Relaxed point defects in Rb2K2OCl2 (I4/mmm)

Each is one defect in a periodic cell, named by the atoms that it adds and removes. Nearby atoms may have rearranged, and its site needn't be the most stable one. Unless it was free, the lattice is the bulk crystal's, which may come from another functional.

One O vacancy (Cl16K16O7Rb16, charge +2), relaxed in r2SCAN+rVV10:
55
Lattice="-10.1012 0 0 0 -10.1012 0 -5.0506 -5.0506 16.5058" pbc="T T T"
K -7.493 -10.095 0
O -5.054 -10.099 0
K -5.06 -7.567 0
K 0 -7.487 0.001
O -5.054 -5.048 0
K -2.536 -5.048 0
O -0.004 -5.048 -0.001
K -5.063 -2.529 0.001
K -2.615 -0.001 0.001
Cl -7.758 -7.751 2.156
Cl -2.351 -7.751 2.155
Cl -7.766 -2.337 2.154
Cl -2.351 -2.346 2.156
Rb -5.042 -5.056 2.715
Rb -5.055 -10.1 2.761
Rb -10.1 -5.042 2.76
Rb -10.108 -10.095 3.063
Rb -7.547 -7.546 5.614
Rb -2.561 -7.543 5.616
Rb -7.548 -2.557 5.612
Rb -2.557 -2.557 5.614
Cl -5.051 -5.049 5.941
Cl -5.049 -10.101 5.973
Cl -10.102 -5.05 5.973
Cl -10.1 -10.102 6.092
K -7.558 -10.101 8.241
K -2.541 -10.101 8.241
K -10.102 -7.56 8.24
K -10.102 -2.541 8.242
K -5.05 -12.611 8.262
O -7.576 -7.576 8.252
K -5.049 -7.594 8.267
O -2.525 -7.576 8.255
K -12.611 -5.05 8.268
K -7.594 -5.05 8.264
O -7.576 -2.525 8.252
O -2.525 -2.525 8.253
Cl -5.052 -5.049 10.413
Cl -5.05 -10.102 10.532
Cl -10.101 -5.05 10.533
Cl -10.1 -10.101 10.564
Rb -12.594 -12.593 10.893
Rb -7.603 -12.594 10.892
Rb -12.59 -7.607 10.894
Rb -7.604 -7.603 10.891
Rb -5.054 -5.049 13.445
Rb -5.056 -10.102 13.744
Rb -10.103 -5.051 13.745
Rb -10.094 -10.104 13.791
Cl -7.404 -7.397 14.35
Cl -12.809 -12.803 14.35
Cl -7.398 -12.805 14.352
Cl -12.812 -7.391 14.352
K -12.624 -10.09 16.503
K -5.059 -7.659 16.504

One O vacancy (Cl16K16O7Rb16, charge +1, atomic moments summing to 0.5 μB), relaxed in r2SCAN+rVV10:
55
Lattice="-10.1012 0 0 0 -10.1012 0 -5.0506 -5.0506 16.5058" pbc="T T T"
O -5.055 -10.099 0
K -2.582 -10.093 -0.001
K -5.065 -7.568 -0.001
K -0.008 -7.52 0
O -5.054 -5.048 0
K -2.534 -5.044 0
O -0.003 -5.047 0
K -0.003 -2.574 -0.001
K -5.056 -2.528 0.002
K -7.529 -0.001 0.003
Cl -7.666 -7.658 2.212
Cl -2.446 -7.657 2.214
Cl -7.667 -2.437 2.214
Cl -2.444 -2.438 2.212
Rb -5.054 -10.098 2.723
Rb -5.047 -5.053 2.694
Rb -10.1 -5.046 2.723
Rb -10.109 -10.099 2.974
Rb -7.542 -7.544 5.598
Rb -2.565 -7.541 5.599
Rb -7.543 -2.564 5.597
Rb -2.562 -2.564 5.597
Cl -5.049 -10.102 5.98
Cl -5.051 -5.051 5.967
Cl -10.102 -5.05 5.98
Cl -10.101 -10.101 6.078
K -7.563 -10.102 8.228
K -2.536 -10.102 8.229
K -10.102 -7.564 8.227
K -10.102 -2.536 8.23
K -5.049 -12.616 8.275
O -7.576 -7.576 8.252
K -5.049 -7.589 8.279
O -2.525 -7.576 8.254
K -12.615 -5.049 8.279
K -7.588 -5.05 8.276
O -7.576 -2.525 8.252
O -2.525 -2.525 8.253
Cl -5.051 -5.051 10.428
Cl -10.1 -10.1 10.538
Cl -5.05 -10.102 10.526
Cl -10.101 -5.05 10.526
Rb -12.589 -12.586 10.909
Rb -7.608 -12.588 10.907
Rb -12.585 -7.611 10.909
Rb -7.608 -7.607 10.908
Rb -5.051 -5.046 13.531
Rb -10.097 -10.102 13.811
Rb -5.055 -10.098 13.783
Rb -10.107 -5.051 13.783
Cl -12.715 -12.71 14.294
Cl -7.496 -12.706 14.292
Cl -12.716 -7.486 14.292
Cl -7.495 -7.488 14.294
K -12.625 -10.095 16.504

One K vacancy (Cl16K15O8Rb16, charge -1), relaxed in r2SCAN+rVV10:
55
Lattice="-10.1012 0 0 0 -10.1012 0 -5.0506 -5.0506 16.5058" pbc="T T T"
O -5.051 -10.09 -0.001
K -7.605 -9.847 0.007
K -5.049 -7.573 -0.001
K -7.603 -5.295 0.007
K -5.051 -2.522 0.002
Cl -7.493 -2.527 2.272
Cl -2.601 -2.527 2.272
Cl -7.367 -7.57 2.391
Cl -2.735 -7.57 2.387
Rb -10.108 -9.684 2.547
Rb -10.106 -5.435 2.552
Rb -5.044 -10.179 2.666
Rb -5.044 -4.97 2.666
Rb -7.635 -2.523 5.525
Rb -2.465 -2.521 5.526
Rb -7.562 -7.576 5.614
Rb -2.541 -7.576 5.611
Cl -10.102 -10.069 5.968
Cl -5.048 -10.078 6.026
Cl -10.102 -5.08 5.971
Cl -5.051 -5.073 6.027
K -2.526 -5.05 8.25
K -10.104 -2.526 8.22
O -7.582 -2.525 8.212
K -5.053 -2.527 8.194
O -2.525 -2.525 8.214
K -7.576 -10.101 8.252
K -2.526 -10.101 8.251
O -12.626 -7.575 8.289
K -10.098 -7.573 8.311
O -7.57 -7.575 8.292
K -5.048 -7.575 8.281
K -7.576 -5.05 8.252
Cl -10.103 -10.123 10.479
Cl -5.049 -10.132 10.536
Cl -10.101 -5.027 10.477
Cl -5.05 -5.021 10.535
Rb -12.608 -12.626 10.891
Rb -7.591 -12.626 10.889
Rb -12.687 -7.576 10.977
Rb -7.515 -7.576 10.978
Rb -10.105 -10.017 13.838
Rb -10.107 -5.128 13.838
Rb -5.042 -10.514 13.955
Rb -5.043 -4.646 13.952
Cl -12.414 -12.626 14.116
Cl -7.784 -12.626 14.111
Cl -12.549 -7.572 14.23
Cl -7.659 -7.571 14.231
O -5.051 -15.148 16.502
K -7.548 -14.901 16.496
K -7.546 -10.349 16.501
O -10.1 -10.107 16.504
O -5.049 -10.099 16.504
K -5.051 -7.573 16.495

One interstitial O atom (Cl16K16O9Rb16, charge -2), loosely relaxed in r2SCAN+rVV10:
57
Lattice="-10.1012 0 0 0 -10.1012 0 -5.0506 -5.0506 16.5058" pbc="T T T"
K -4.968 -7.575 0.041
K -0.073 -7.572 0.048
K -4.91 -2.528 0.037
K -0.125 -2.523 0.031
K -7.57 -0.038 0.045
O -5.011 -5.05 0.083
O -0.049 -5.046 0.091
K -7.58 -5.032 0.173
K -2.531 -5.075 0.976
Cl -2.519 -8.108 2.083
Cl -2.512 -1.992 2.084
Cl -7.572 -7.681 2.269
Cl -7.571 -2.431 2.275
Rb -10.084 -10.098 2.587
Rb -5.056 -10.105 2.583
Rb -5.118 -5.057 2.913
Rb -10.045 -5.031 2.916
O -2.533 -5.05 3.681
Rb -2.53 -7.171 5.206
Rb -2.538 -2.928 5.208
Rb -7.578 -7.538 5.592
Rb -7.576 -2.561 5.594
Cl -9.855 -10.098 5.886
Cl -5.299 -10.098 5.885
Cl -9.844 -5.05 6.18
Cl -5.314 -5.052 6.181
K -2.528 -10.101 7.417
K -10.113 -7.595 8.145
K -5.044 -7.595 8.147
K -10.113 -2.507 8.141
K -5.043 -2.508 8.15
O -2.527 -12.554 8.205
K -7.576 -10.102 8.246
O -2.527 -7.647 8.206
K -2.527 -5.05 8.191
O -7.578 -12.61 8.294
O -7.579 -7.591 8.293
K -7.578 -5.05 8.418
Cl -5.017 -5.05 10.463
Cl -10.141 -5.048 10.463
Cl -9.999 -10.1 10.599
Cl -5.157 -10.1 10.601
Rb -12.625 -12.349 10.831
Rb -12.629 -7.852 10.829
Rb -7.582 -12.59 10.92
Rb -7.578 -7.608 10.919
Rb -10.252 -5.053 13.733
Rb -4.886 -5.044 13.738
Rb -9.891 -10.109 13.967
Rb -5.268 -10.107 13.974
Cl -7.572 -12.677 14.168
Cl -12.621 -12.586 14.191
Cl -12.621 -7.621 14.192
Cl -7.575 -7.518 14.167
K -7.568 -5.033 16.2
O -10.127 -5.053 16.346
O -5.012 -5.05 16.351

One interstitial Cl atom (Cl17K16O8Rb16, charge -1), relaxed in r2SCAN+rVV10:
57
Lattice="-10.1012 0 0 0 -10.1012 0 -5.0506 -5.0506 16.5058" pbc="T T T"
K -4.992 -7.581 0.003
K -0.056 -7.581 0.003
K -7.572 -0.059 0.009
O -5.018 -5.051 0.08
O -0.034 -5.051 0.084
K -2.526 -5.074 0.863
Cl -2.523 -8.021 2.111
Cl -2.527 -2.082 2.11
Cl -7.577 -7.661 2.247
Cl -7.576 -2.46 2.248
Rb -10.075 -10.108 2.586
Rb -5.077 -10.105 2.586
Rb -9.712 -5.051 2.786
Rb -5.439 -5.053 2.782
Cl -2.526 -5.051 4.083
Rb -2.528 -7.949 5.398
Rb -2.52 -2.146 5.403
Rb -7.577 -7.626 5.621
Rb -7.577 -2.474 5.621
Cl -10.033 -10.098 5.965
Cl -5.116 -10.102 5.965
Cl -5.496 -5.051 6.078
Cl -9.656 -5.048 6.079
K -2.521 -5.047 7.33
O -2.527 -7.534 8.101
O -2.527 -2.563 8.111
K -10.101 -7.473 8.201
K -5.055 -7.47 8.201
K -10.101 -2.623 8.204
K -5.055 -2.627 8.198
O -7.577 -12.602 8.315
K -7.575 -10.099 8.268
O -7.578 -7.597 8.315
K -12.626 -10.099 8.373
K -7.576 -5.049 8.401
Cl -10.118 -10.1 10.548
Cl -5.034 -10.101 10.548
Cl -10.057 -5.05 10.509
Cl -5.096 -5.049 10.509
Rb -12.626 -12.84 10.793
Rb -12.628 -7.361 10.783
Rb -7.576 -12.578 10.94
Rb -7.576 -7.624 10.939
Rb -10.204 -5.043 13.771
Rb -4.943 -5.04 13.77
Rb -9.863 -10.109 13.908
Rb -5.29 -10.108 13.906
Cl -12.625 -7.572 14.143
Cl -7.574 -12.655 14.204
Cl -12.624 -12.61 14.155
Cl -7.579 -7.538 14.194
K -12.628 -10.06 16.269
K -7.572 -5.03 16.275
O -10.124 -5.055 16.395
O -5.021 -5.055 16.392
K -9.96 -7.576 16.496
K -5.196 -7.576 16.495

One interstitial Rb atom (Cl16K16O8Rb17, charge +1), relaxed in r2SCAN+rVV10:
57
Lattice="-10.1012 0 0 0 -10.1012 0 -5.0506 -5.0506 16.5058" pbc="T T T"
O -10.054 -5.054 0.025
O -5.102 -5.053 0.024
K -2.523 -10.074 0.065
K -2.529 -5.077 0.173
Cl -7.578 -7.732 2.232
Cl -7.577 -2.373 2.227
Cl -2.526 -7.658 2.344
Cl -2.523 -2.446 2.342
Rb -5.682 -5.051 2.563
Rb -9.471 -5.049 2.562
Rb -10.014 -10.108 2.662
Rb -5.139 -10.103 2.663
Rb -2.526 -5.051 4.13
Rb -7.583 -7.656 5.587
Rb -7.57 -2.437 5.586
Rb -2.513 -8.212 5.687
Rb -2.525 -1.891 5.687
Cl -10.016 -5.045 5.908
Cl -5.136 -5.04 5.909
Cl -9.94 -10.103 6.02
Cl -5.202 -10.094 6.02
K -2.513 -5.043 8.076
O -2.521 -12.571 8.228
O -2.522 -7.619 8.224
K -7.583 -5.047 8.189
K -10.086 -12.611 8.272
K -5.056 -12.629 8.271
K -10.087 -7.583 8.288
O -7.573 -7.565 8.257
K -5.058 -7.556 8.252
O -7.571 -2.528 8.257
K -7.563 -10.097 8.356
K -12.635 -10.096 8.881
Cl -10.114 -5.048 10.465
Cl -5.037 -5.043 10.463
Cl -9.993 -10.1 10.575
Cl -5.158 -10.09 10.579
Rb -12.622 -12.869 10.939
Rb -7.573 -12.665 10.937
Rb -7.564 -7.523 10.938
Rb -12.634 -7.327 10.936
Rb -9.853 -10.102 13.822
Rb -5.297 -10.107 13.824
Rb -10.053 -5.057 13.821
Rb -5.102 -5.048 13.822
Cl -12.626 -12.732 14.177
Cl -12.626 -7.465 14.167
Cl -7.575 -12.617 14.291
Cl -7.575 -7.589 14.284
K -12.629 -10.081 15.871
K -12.626 -5.076 16.394
K -15.119 -12.641 16.483
K -10.133 -12.641 16.476
K -10.072 -7.569 16.487
K -5.079 -7.57 16.48
O -10.093 -5.054 16.5
O -5.056 -5.055 16.5

One interstitial K atom (Cl16K17O8Rb16, charge +1), relaxed in r2SCAN+rVV10:
57
Lattice="-10.1012 0 0 0 -10.1012 0 -5.0506 -5.0506 16.5058" pbc="T T T"
O -5.039 -0.004 0.011
O -0.008 -0.005 0.01
K -2.523 -10.07 0.059
K -2.529 -5.074 0.184
Cl -7.577 -7.72 2.23
Cl -7.577 -2.387 2.224
Cl -2.525 -7.545 2.393
Cl -2.522 -2.565 2.388
Rb -5.638 -5.051 2.547
Rb -9.514 -5.049 2.549
Rb -10.012 -10.108 2.67
Rb -5.142 -10.104 2.671
K -2.524 -5.054 4.131
Rb -7.585 -7.658 5.58
Rb -7.569 -2.435 5.577
Rb -2.512 -8.168 5.7
Rb -2.526 -1.932 5.702
Cl -10.128 -5.05 5.862
Cl -5.017 -5.041 5.864
Cl -9.954 -10.103 6.022
Cl -5.189 -10.093 6.021
K -2.514 -5.042 8.065
O -7.573 -7.562 8.241
K -7.581 -5.047 8.193
O -7.571 -2.531 8.241
O -12.622 -12.571 8.259
K -10.087 -12.601 8.271
K -5.055 -12.615 8.273
K -7.564 -10.097 8.345
O -12.623 -7.615 8.252
K -10.088 -7.593 8.289
K -5.056 -7.569 8.252
K -12.635 -10.093 8.9
Cl -10.095 -5.048 10.47
Cl -5.058 -5.042 10.469
Cl -9.973 -10.1 10.571
Cl -5.178 -10.088 10.574
Rb -12.621 -12.896 10.949
Rb -7.573 -12.665 10.931
Rb -7.565 -7.524 10.931
Rb -12.639 -7.297 10.943
Rb -9.825 -10.103 13.813
Rb -5.324 -10.108 13.816
Rb -10.055 -5.057 13.828
Rb -5.101 -5.049 13.828
Cl -12.627 -12.751 14.181
Cl -12.628 -7.446 14.172
Cl -7.574 -12.636 14.284
Cl -7.575 -7.568 14.279
K -12.629 -10.08 15.855
K -12.625 -5.074 16.404
K -15.112 -12.64 16.482
K -10.142 -12.639 16.477
O -15.108 -10.107 16.503
O -10.151 -10.104 16.498
K -10.084 -7.571 16.483
K -5.065 -7.573 16.478

O in place of one Cl atom (Cl15K16O9Rb16, charge -1), relaxed in r2SCAN+rVV10:
56
Lattice="-10.1012 0 0 0 -10.1012 0 -5.0506 -5.0506 16.5058" pbc="T T T"
O -5.05 -10.1 0.021
K -5.055 -7.571 0.015
O -10.101 -5.052 0.018
K -2.528 -5.057 0.05
K -7.572 -5.044 0.007
K -5.044 -2.527 0.046
K -7.582 -10.101 0.111
K -2.516 -10.091 0.078
K -10.089 -7.584 0.126
K -10.101 -2.517 0.056
Cl -7.568 -7.569 2.304
Cl -2.534 -7.576 2.295
Cl -7.576 -2.538 2.282
Cl -2.532 -2.534 2.276
Rb -5.039 -10.087 2.702
Rb -5.072 -5.067 2.702
Rb -10.093 -5.027 2.703
Rb -10.123 -10.137 2.819
O -10.123 -10.149 5.635
Rb -8.126 -8.119 5.615
Rb -1.993 -8.09 5.611
Rb -2.049 -2.051 5.592
Rb -8.075 -2.019 5.595
Cl -5.002 -5.01 5.844
Cl -5.055 -10.107 5.931
Cl -10.107 -5.071 5.941
K -5.043 -7.538 7.727
K -7.513 -5.047 7.729
K -2.55 -5.044 7.798
K -5.042 -2.54 7.797
O -12.629 -12.63 8.268
O -12.63 -7.563 8.269
O -7.563 -7.561 8.256
O -7.562 -2.535 8.261
K -10.095 -12.635 8.478
K -12.615 -10.095 8.492
K -7.544 -10.097 8.533
K -10.096 -7.474 8.571
Cl -5.031 -5.027 10.512
Cl -10.097 -10.094 10.579
Cl -5.038 -10.095 10.591
Cl -10.108 -5.008 10.613
Rb -12.799 -12.8 10.901
Rb -7.411 -12.838 10.894
Rb -12.854 -7.414 10.901
Rb -7.349 -7.379 10.887
Rb -10.085 -10.088 13.823
Rb -5.071 -10.135 13.863
Rb -10.117 -5.068 13.869
Rb -5.041 -5.027 13.869
Cl -7.567 -7.569 14.244
Cl -12.636 -12.634 14.261
Cl -7.566 -12.633 14.253
Cl -12.632 -7.567 14.251
O -10.1 -10.1 16.489
O -5.049 -5.049 16.499

O in place of one Rb atom (Cl16K16O9Rb15, charge -1), loosely relaxed in r2SCAN+rVV10:
56
Lattice="-10.1012 0 0 0 -10.1012 0 -5.0506 -5.0506 16.5058" pbc="T T T"
K -5.155 -7.562 0.045
K -2.582 -5.05 0.009
K -5.149 -2.534 0.041
O -5.12 -10.098 0.135
O -0.046 -5.05 0.067
K -10.169 -7.633 0.345
K -10.179 -2.47 0.366
K -7.689 -10.096 0.789
O -10.276 -10.098 1.123
Cl -2.717 -7.359 2.291
Cl -7.486 -7.32 2.342
Cl -7.486 -2.775 2.34
Cl -2.717 -2.741 2.294
Rb -4.621 -10.1 2.738
Rb -10.107 -5.062 2.731
Rb -5.09 -5.048 2.67
Rb -7.756 -7.809 5.545
Rb -2.297 -7.709 5.516
Rb -2.294 -2.394 5.513
Rb -7.759 -2.295 5.544
Cl -5.032 -5.052 5.944
Cl -5.099 -10.1 5.99
Cl -10.117 -5.051 6.024
Cl -10.109 -10.101 6.217
K -5.06 -7.564 7.998
K -7.55 -5.052 7.954
K -5.06 -2.533 7.993
K -2.561 -5.05 8.055
O -2.534 -7.577 8.207
O -2.535 -2.525 8.205
K -12.651 -10.102 8.344
O -7.581 -7.57 8.26
O -7.582 -2.534 8.263
K -10.111 -12.644 8.434
K -10.109 -7.558 8.429
K -7.585 -10.102 8.479
Cl -5.031 -5.051 10.386
Cl -10.158 -10.1 10.513
Cl -5.045 -10.099 10.545
Cl -10.145 -5.049 10.588
Rb -7.472 -12.795 10.939
Rb -12.737 -12.664 10.878
Rb -12.731 -7.536 10.88
Rb -7.476 -7.411 10.935
Rb -4.729 -5.06 13.64
Rb -10.11 -10.102 13.795
Rb -5.104 -10.096 13.927
Rb -10.299 -5.048 13.979
Cl -7.609 -12.656 14.236
Cl -12.653 -12.571 14.179
Cl -12.642 -7.632 14.174
Cl -7.612 -7.545 14.241
O -4.957 -5.055 16.126
O -10.148 -10.1 16.416
K -12.668 -10.09 16.476
K -7.542 -5.043 16.471

O in place of one K atom (Cl16K15O9Rb16, charge +1), loosely relaxed in r2SCAN+rVV10:
56
Lattice="-10.1012 0 0 0 -10.1012 0 -5.0506 -5.0506 16.5058" pbc="T T T"
O -5.08 -10.049 0.001
K -5.042 -7.55 -0.001
K -2.482 -5.337 0.001
O -10.1 -5.069 0.002
K -5.092 -2.485 -0.001
Cl -7.526 -2.481 2.182
Cl -2.6 -2.436 2.175
Cl -2.802 -7.552 2.381
Cl -7.334 -7.541 2.37
Rb -10.142 -9.592 2.595
Rb -10.108 -5.533 2.599
Rb -5.074 -10.142 2.732
Rb -5.047 -4.933 2.726
Rb -7.653 -2.52 5.452
Rb -2.463 -2.52 5.453
Rb -7.53 -7.563 5.596
Rb -2.576 -7.562 5.593
Cl -10.105 -10.031 5.951
Cl -10.104 -5.089 5.974
Cl -5.055 -10.064 6.062
Cl -5.052 -5.073 6.057
K -7.574 -10.094 8.236
K -2.529 -10.094 8.24
K -10.108 -2.529 8.169
O -7.589 -2.518 8.176
K -5.058 -2.522 8.192
O -2.527 -2.518 8.184
O -12.629 -7.569 8.316
K -10.098 -7.563 8.3
O -7.568 -7.569 8.316
K -5.049 -7.569 8.323
K -7.576 -5.044 8.253
K -2.527 -5.043 8.257
Cl -10.099 -10.12 10.438
Cl -10.101 -5.015 10.432
Cl -5.053 -10.152 10.542
Cl -5.054 -4.99 10.516
Rb -12.577 -12.614 10.904
Rb -7.63 -12.612 10.892
Rb -12.695 -7.595 11.049
Rb -7.512 -7.591 11.045
Rb -10.098 -9.979 13.774
Rb -10.125 -5.095 13.764
Rb -5.05 -10.735 13.945
Rb -5.081 -4.67 13.85
Cl -12.353 -12.606 14.113
Cl -7.866 -12.624 14.114
Cl -12.566 -7.49 14.313
Cl -7.649 -7.465 14.316
O -5.108 -13.851 16.446
K -7.577 -14.922 16.491
K -12.671 -14.806 16.482
K -12.66 -10.352 16.5
O -10.089 -10.08 16.501
K -15.117 -7.646 16.495
O -5.055 -5.211 16.49

Cl in place of one O atom (Cl17K16O7Rb16, charge +1), loosely relaxed in r2SCAN+rVV10:
56
Lattice="-10.1012 0 0 0 -10.1012 0 -5.0506 -5.0506 16.5058" pbc="T T T"
O -5.053 -10.097 -0.001
K -10.074 -7.381 0.049
O -5.054 -5.047 0.005
O -0.004 -5.039 0.004
K -0.012 -2.697 0.019
K -2.711 -0.029 0.043
K -7.394 -10.096 0.055
Cl -7.64 -7.638 2.242
Cl -2.455 -7.646 2.237
Cl -2.459 -2.456 2.24
Cl -7.654 -2.447 2.237
Rb -5.048 -10.092 2.731
Rb -5.049 -5.051 2.69
Rb -10.106 -5.029 2.732
Rb -10.109 -10.093 2.989
Rb -7.54 -7.539 5.596
Rb -2.566 -7.536 5.596
Rb -7.538 -2.564 5.594
Rb -2.565 -2.565 5.597
Cl -5.049 -10.1 5.987
Cl -5.05 -5.05 5.972
Cl -10.101 -5.05 5.987
Cl -10.1 -10.101 6.126
K -7.561 -10.101 8.238
K -2.539 -10.101 8.235
K -10.102 -7.561 8.237
K -10.101 -2.539 8.236
K -5.05 -12.612 8.264
O -2.524 -12.625 8.252
O -7.576 -7.576 8.252
K -5.049 -7.592 8.265
O -2.524 -7.576 8.252
K -12.612 -5.049 8.266
K -7.592 -5.049 8.263
O -7.576 -2.524 8.25
Cl -5.054 -5.052 10.336
Cl -10.1 -10.1 10.527
Cl -5.049 -10.102 10.518
Cl -10.102 -5.049 10.518
Rb -12.581 -12.581 10.91
Rb -7.614 -12.583 10.909
Rb -12.581 -7.616 10.91
Rb -7.612 -7.61 10.91
Rb -5.036 -5.033 13.437
Rb -10.099 -10.103 13.812
Rb -5.059 -10.101 13.785
Rb -10.098 -5.042 13.787
Cl -12.685 -12.68 14.277
Cl -7.51 -12.685 14.277
Cl -12.69 -7.506 14.276
Cl -7.518 -7.517 14.274
Cl -5.052 -5.038 16.421
K -10.091 -12.612 16.483
K -12.617 -10.081 16.487
K -7.591 -10.111 16.484
K -10.116 -7.586 16.48

Cl in place of one Rb atom (Cl17K16O8Rb15, charge -2), relaxed in r2SCAN+rVV10:
56
Lattice="-10.1012 0 0 0 -10.1012 0 -5.0506 -5.0506 16.5058" pbc="T T T"
K -5.26 -7.562 0.048
K -5.298 -2.533 0.044
O -0.166 -5.069 0.055
O -5.118 -10.099 0.154
K -0.198 -2.375 0.517
K -0.231 -7.757 0.585
K -7.744 -10.103 0.91
Cl -7.671 -7.286 2.342
Cl -2.905 -7.12 2.303
Cl -2.886 -2.944 2.266
Cl -7.689 -2.818 2.336
Rb -5.309 -5.033 2.638
Rb -4.348 -10.089 2.724
Rb -10.304 -5.043 2.702
Cl -0.993 -10.081 3.073
Rb -2.003 -7.883 5.35
Rb -2.009 -2.191 5.337
Rb -7.712 -7.774 5.556
Rb -7.712 -2.322 5.552
Cl -5.123 -10.101 5.915
Cl -5.225 -5.047 5.881
Cl -9.956 -5.051 5.966
Cl -9.879 -10.098 6.505
K -2.547 -5.051 7.677
K -4.978 -7.56 7.847
K -4.979 -2.541 7.854
O -12.55 -7.562 8.088
K -7.529 -5.049 8.052
O -12.551 -2.536 8.074
O -7.485 -12.633 8.301
K -12.575 -10.101 8.316
O -7.481 -7.565 8.303
K -10.029 -12.652 8.449
K -7.472 -10.099 8.53
K -10.026 -7.55 8.461
Cl -4.961 -5.045 10.346
Cl -10.132 -10.107 10.507
Cl -4.935 -10.102 10.542
Cl -10.042 -5.045 10.589
Rb -12.687 -12.739 10.765
Rb -12.695 -7.459 10.775
Rb -7.336 -12.801 10.952
Rb -7.321 -7.4 10.954
Rb -4.39 -5.039 13.691
Rb -10.169 -10.094 13.765
Rb -5.188 -10.138 13.932
Cl -12.534 -12.469 14.011
Cl -12.556 -7.735 14.023
Rb -10.265 -5.05 13.983
Cl -7.795 -12.608 14.201
Cl -7.793 -7.603 14.2
O -15.02 -5.049 16.124
K -12.799 -10.133 16.4
O -10.287 -10.098 16.402
K -7.761 -10.1 16.413
K -7.483 -5.085 16.381

Cl in place of one K atom (Cl17K15O8Rb16, charge -1, atomic moments summing to 0.9 μB), relaxed in r2SCAN+rVV10:
56
Lattice="-10.1012 0 0 0 -10.1012 0 -5.0506 -5.0506 16.5058" pbc="T T T"
O -5.049 -10.089 -0.001
K -7.61 -9.756 0.005
K -2.491 -9.739 0.005
Cl -10.095 -7.574 0.007
K -5.062 -7.578 0
K -7.608 -5.391 0.004
K -5.038 -2.528 -0.001
Cl -7.49 -2.535 2.254
Cl -2.599 -2.521 2.257
Cl -7.257 -7.577 2.466
Cl -2.844 -7.575 2.467
Rb -10.103 -9.629 2.551
Rb -10.098 -5.514 2.554
Rb -5.049 -10.202 2.676
Rb -5.042 -4.954 2.674
Rb -7.638 -2.525 5.502
Rb -2.46 -2.522 5.506
Rb -7.547 -7.573 5.646
Rb -2.551 -7.576 5.647
Cl -10.102 -10.049 5.936
Cl -10.103 -5.099 5.935
Cl -5.049 -10.074 6.041
Cl -5.049 -5.077 6.04
K -7.576 -10.101 8.248
K -2.524 -5.05 8.25
K -10.103 -2.526 8.203
O -7.583 -2.525 8.181
K -5.052 -2.528 8.177
O -2.523 -2.526 8.185
K -12.626 -10.1 8.255
O -12.627 -7.574 8.321
K -10.098 -7.572 8.33
O -7.567 -7.575 8.321
K -5.047 -7.575 8.298
K -7.575 -5.05 8.251
Cl -10.098 -10.129 10.462
Cl -10.1 -5.022 10.464
Cl -5.048 -10.154 10.568
Cl -5.048 -4.999 10.571
Rb -12.593 -12.628 10.858
Rb -7.603 -12.625 10.854
Rb -12.693 -7.572 11
Rb -7.51 -7.576 10.999
Rb -10.099 -10.004 13.828
Rb -10.101 -5.154 13.83
Rb -5.039 -10.595 13.949
Cl -12.306 -12.631 14.04
Cl -7.892 -12.629 14.037
Rb -5.051 -4.557 13.95
Cl -12.543 -7.587 14.248
Cl -7.653 -7.575 14.244
K -7.54 -10.474 16.5
O -10.096 -10.119 16.503
O -5.053 -9.895 16.501
K -5.085 -7.576 16.451
O -5.051 -5.257 16.499

Rb in place of one Cl atom (Cl15K16O8Rb17, charge +2), relaxed in r2SCAN+rVV10:
56
Lattice="-10.1012 0 0 0 -10.1012 0 -5.0506 -5.0506 16.5058" pbc="T T T"
O -5.057 -5.039 0.069
Cl -7.597 -7.594 2.246
Cl -7.623 -2.474 2.232
Cl -2.491 -2.492 2.234
Cl -2.516 -7.58 2.266
Rb -10.12 -10.061 2.548
Rb -5.046 -10.066 2.605
Rb -10.121 -5.064 2.585
Rb -5.038 -5.055 2.646
Rb -7.338 -7.385 5.443
Rb -7.356 -2.757 5.373
Rb -2.696 -2.757 5.405
Rb -2.739 -7.35 5.486
Cl -4.947 -10.247 5.895
Cl -10.006 -5.23 5.863
Cl -5.054 -5.008 6.18
Rb -9.934 -10.544 7.494
O -7.843 -12.403 8.038
O -12.409 -12.486 8.084
O -7.625 -7.648 8.142
O -2.527 -7.557 8.189
K -5.038 -2.53 8.24
K -6.868 -10.034 8.261
K -2.982 -10.034 8.316
K -10.122 -7.223 8.322
K -7.471 -5.027 8.29
K -10.127 -3.432 8.275
K -2.73 -4.999 8.448
K -5.069 -7.338 8.545
Cl -5.163 -4.805 10.463
Cl -4.991 -10.111 10.598
Cl -10.153 -10.002 10.602
Cl -10.101 -5.193 10.643
Rb -7.718 -12.457 10.932
Rb -12.503 -12.444 10.967
Rb -12.492 -7.671 11.032
Rb -7.748 -7.682 11
Rb -5.056 -5.048 13.819
Rb -10.107 -10.09 13.923
Rb -5.062 -10.067 13.851
Rb -10.117 -5.016 13.87
Cl -12.619 -12.614 14.19
Cl -7.599 -12.6 14.17
Cl -12.641 -7.558 14.23
Cl -7.574 -7.569 14.21
K -5.066 -12.607 16.403
K -7.592 -5.061 16.432
K -12.628 -15.136 16.461
O -10.107 -15.139 16.495
O -5.062 -15.134 16.499
K -10.098 -12.618 16.482
K -12.637 -10.095 16.489
K -7.58 -10.076 16.47
O -5.057 -10.093 16.473
K -10.124 -7.559 16.496
K -5.045 -7.571 16.469
